Relaxed crystal structures

BaSiO3 (Pbcm), relaxed in r2SCAN+rVV10:
{"group": "Pbcm", "cell": {"a": 5.108, "b": 10.862, "c": 5.118}, "sites": [["Ba", "4d", 0.0672, 0.1051, 0.25], ["Si", "4d", 0.4717, 0.8392, 0.25], ["O", "4c", 0.4326, 0.25, 0], ["O", "4d", 0.1593, 0.8508, 0.25], ["O", "4d", 0.353, 0.4602, 0.25]]}

KLiBeO2 (Pbcm), relaxed in r2SCAN+rVV10:
{"group": "Pbcm", "cell": {"a": 6.059, "b": 5.324, "c": 8.077}, "sites": [["K", "4c", 0.2531, 0.25, 0], ["Li", "4d", 0.3904, 0.9012, 0.25], ["Be", "4d", 0.1129, 0.6374, 0.25], ["O", "4d", 0.3568, 0.5668, 0.25], ["O", "4d", 0.0713, 0.9333, 0.25]]}

RbLiBeO2 (Pbcm), relaxed in r2SCAN+rVV10:
{"group": "Pbcm", "cell": {"a": 6.069, "b": 5.344, "c": 8.798}, "sites": [["Rb", "4c", 0.2573, 0.25, 0], ["Li", "4d", 0.3891, 0.9109, 0.25], ["Be", "4d", 0.113, 0.6413, 0.25], ["O", "4d", 0.3579, 0.5768, 0.25], ["O", "4d", 0.069, 0.9357, 0.25]]}

NaLiBeO2 (Pbcm), relaxed in r2SCAN+rVV10:
{"group": "Pbcm", "cell": {"a": 6.23, "b": 5.1, "c": 6.609}, "sites": [["Na", "4c", 0.2236, 0.25, 0], ["Li", "4d", 0.4022, 0.879, 0.25], ["Be", "4d", 0.1107, 0.6349, 0.25], ["O", "4d", 0.3394, 0.5304, 0.25], ["O", "4d", 0.0847, 0.9427, 0.25]]}

CsLiBeO2 (Pbcm), relaxed in r2SCAN+rVV10:
{"group": "Pbcm", "cell": {"a": 6.116, "b": 5.328, "c": 9.644}, "sites": [["Cs", "4c", 0.257, 0.25, 0], ["Li", "4d", 0.3896, 0.9195, 0.25], ["Be", "4d", 0.1125, 0.6457, 0.25], ["O", "4d", 0.356, 0.5828, 0.25], ["O", "4d", 0.0688, 0.9405, 0.25]]}

PbSiO3 (Pbcm), relaxed in r2SCAN+rVV10:
{"group": "Pbcm", "cell": {"a": 5.158, "b": 10.089, "c": 5.095}, "sites": [["Pb", "4d", 0.0013, 0.1138, 0.25], ["Si", "4d", 0.496, 0.8422, 0.25], ["O", "4c", 0.4046, 0.25, 0], ["O", "4d", 0.1802, 0.8438, 0.25], ["O", "4d", 0.3524, 0.479, 0.25]]}

SrSiO3 (Pbcm), relaxed in r2SCAN+rVV10:
{"group": "Pbcm", "cell": {"a": 4.93, "b": 10.105, "c": 5.029}, "sites": [["Sr", "4d", 0.0632, 0.1078, 0.25], ["Si", "4d", 0.4772, 0.8452, 0.25], ["O", "4c", 0.4123, 0.25, 0], ["O", "4d", 0.152, 0.851, 0.25], ["O", "4d", 0.3536, 0.479, 0.25]]}

SbBO3 (Pbcm), relaxed in r2SCAN+rVV10:
{"group": "Pbcm", "cell": {"a": 10.341, "b": 4.445, "c": 5.791}, "sites": [["Sb", "4d", 0.3344, 0.0192, 0.25], ["B", "4d", 0.0608, 0.1965, 0.25], ["O", "4c", 0.4154, 0.25, 0], ["O", "4d", 0.183, 0.3039, 0.25], ["O", "4d", 0.0439, 0.887, 0.25]]}

BAsO3 (Pbcm), relaxed in r2SCAN+rVV10:
{"group": "Pbcm", "cell": {"a": 10.221, "b": 4.392, "c": 5.481}, "sites": [["As", "4d", 0.3288, 0.0541, 0.25], ["B", "4d", 0.0613, 0.1807, 0.25], ["O", "4c", 0.405, 0.25, 0], ["O", "4d", 0.184, 0.2983, 0.25], ["O", "4d", 0.0454, 0.8701, 0.25]]}

BAsO3 (Pbcm), relaxed in r2SCAN:
{"group": "Pbcm", "cell": {"a": 10.408, "b": 4.415, "c": 5.528}, "sites": [["As", "4d", 0.3245, 0.0566, 0.25], ["B", "4d", 0.0603, 0.179, 0.25], ["O", "4c", 0.3986, 0.25, 0], ["O", "4d", 0.1811, 0.2944, 0.25], ["O", "4d", 0.0437, 0.8701, 0.25]]}

NaLiBeO2 (Pbcm), relaxed in r2SCAN+rVV10:
{"group": "Pbcm", "cell": {"a": 8.399, "b": 4.769, "c": 4.376}, "sites": [["Be", "4c", 0.223, 0.25, 0], ["Li", "4d", 0.0908, 0.8604, 0.25], ["Na", "4d", 0.3963, 0.5966, 0.25], ["O", "4d", 0.1286, 0.4495, 0.25], ["O", "4d", 0.3277, 0.0648, 0.25]]}
